Relaxed surfaces of HfPt6Pb (P4/mmm)

Miller indices refer to the conventional cell with roughly a = 4.0 Å, c = 8.2 Å. A slab's termination, or an adsorbate's site, needn't be the most stable one. Unless it was free, the lattice is the bulk crystal's, which may come from another functional.

A (001) slab (1 Hf, 1 Pb and 6 Pt atoms), relaxed in RPBE with the first 4 atoms held:
8
Lattice="4.0985 0 0 0 4.0985 0 0 0 21.1071" pbc="T T F"
Pb 0 0 5.9
Pt 2.049 2.049 6.511
Pt 2.049 0 8.437
Pt 0 2.049 8.437
Hf 0 0 10.44
Pt 2.049 2.049 10.382
Pt 2.049 0 12.292
Pt 0 2.049 12.292

A (001) slab (1 Hf, 1 Pb and 6 Pt atoms), relaxed in RPBE with the first 4 atoms held:
8
Lattice="4.0985 0 0 0 4.0985 0 0 0 21.1071" pbc="T T F"
Pt 2.049 0 6.328
Pt 0 2.049 6.328
Hf 0 0 8.21
Pt 2.049 2.049 8.21
Pt 2.049 0 10.184
Pt 0 2.049 10.184
Pt 2.049 2.049 12.108
Pb 0 0 12.716

A (001) slab with H added as an adsorbate (1 H, 2 Hf, 2 Pb and 12 Pt atoms), relaxed in RPBE with the first 8 atoms held:
17
Lattice="4.0985 4.0985 0 -4.0985 4.0985 0 0 0 21.1071" pbc="T T F"
Pt 0 2.049 6.328
Pt -2.049 4.099 6.328
Pt 2.049 4.099 6.328
Pt 0 6.148 6.328
Hf 0 0 8.21
Pt -2.049 2.049 8.21
Pt 2.049 2.049 8.21
Hf 0 4.099 8.21
Pt 0.025 2.049 10.188
Pt -2.049 4.124 10.188
Pt 2.049 4.073 10.188
Pt -0.026 6.148 10.188
Pt -2.049 2.05 12.056
Pt 2.049 2.049 12.261
Pb 0 4.099 12.697
Pb 4.097 4.097 12.696
H 2.039 2.039 13.873

A (001) slab with H added as an adsorbate (1 H, 2 Hf, 2 Pb and 12 Pt atoms), relaxed in RPBE with the first 8 atoms held:
17
Lattice="4.0985 4.0985 0 -4.0985 4.0985 0 0 0 21.1071" pbc="T T F"
Pb 0 0 5.9
Pb 0 4.099 5.9
Pt -2.049 2.049 6.511
Pt 2.049 2.049 6.511
Pt 0 2.049 8.437
Pt -2.049 4.099 8.437
Pt 2.049 4.099 8.437
Pt 0 6.148 8.437
Pt -2.042 2.042 10.383
Pt 2.018 2.08 10.383
Hf -4.095 4.095 10.436
Hf -0.014 4.112 10.423
Pt 0.036 2.041 12.348
Pt -2.035 4.11 12.278
Pt 2.058 4.063 12.348
Pt -0.011 6.134 12.278
H -1.302 1.302 13.231

A (001) slab with S added as an adsorbate (2 Hf, 2 Pb, 12 Pt and 1 S atoms), relaxed in RPBE with the first 8 atoms held:
17
Lattice="4.0985 4.0985 0 -4.0985 4.0985 0 0 0 21.1071" pbc="T T F"
Pb 0 0 5.9
Pb 0 4.099 5.9
Pt -2.049 2.049 6.511
Pt 2.049 2.049 6.511
Pt 0 2.049 8.437
Pt -2.049 4.099 8.437
Pt 2.049 4.099 8.437
Pt 0 6.148 8.437
Pt 2.049 2.049 10.299
Hf 0 0 10.43
Pt -2.049 2.049 10.44
Hf 0 4.099 10.43
Pt -0.007 2.049 12.359
Pt -2.049 4.091 12.359
Pt 2.049 4.106 12.359
Pt 0.007 6.148 12.359
S 2.049 2.049 13.641
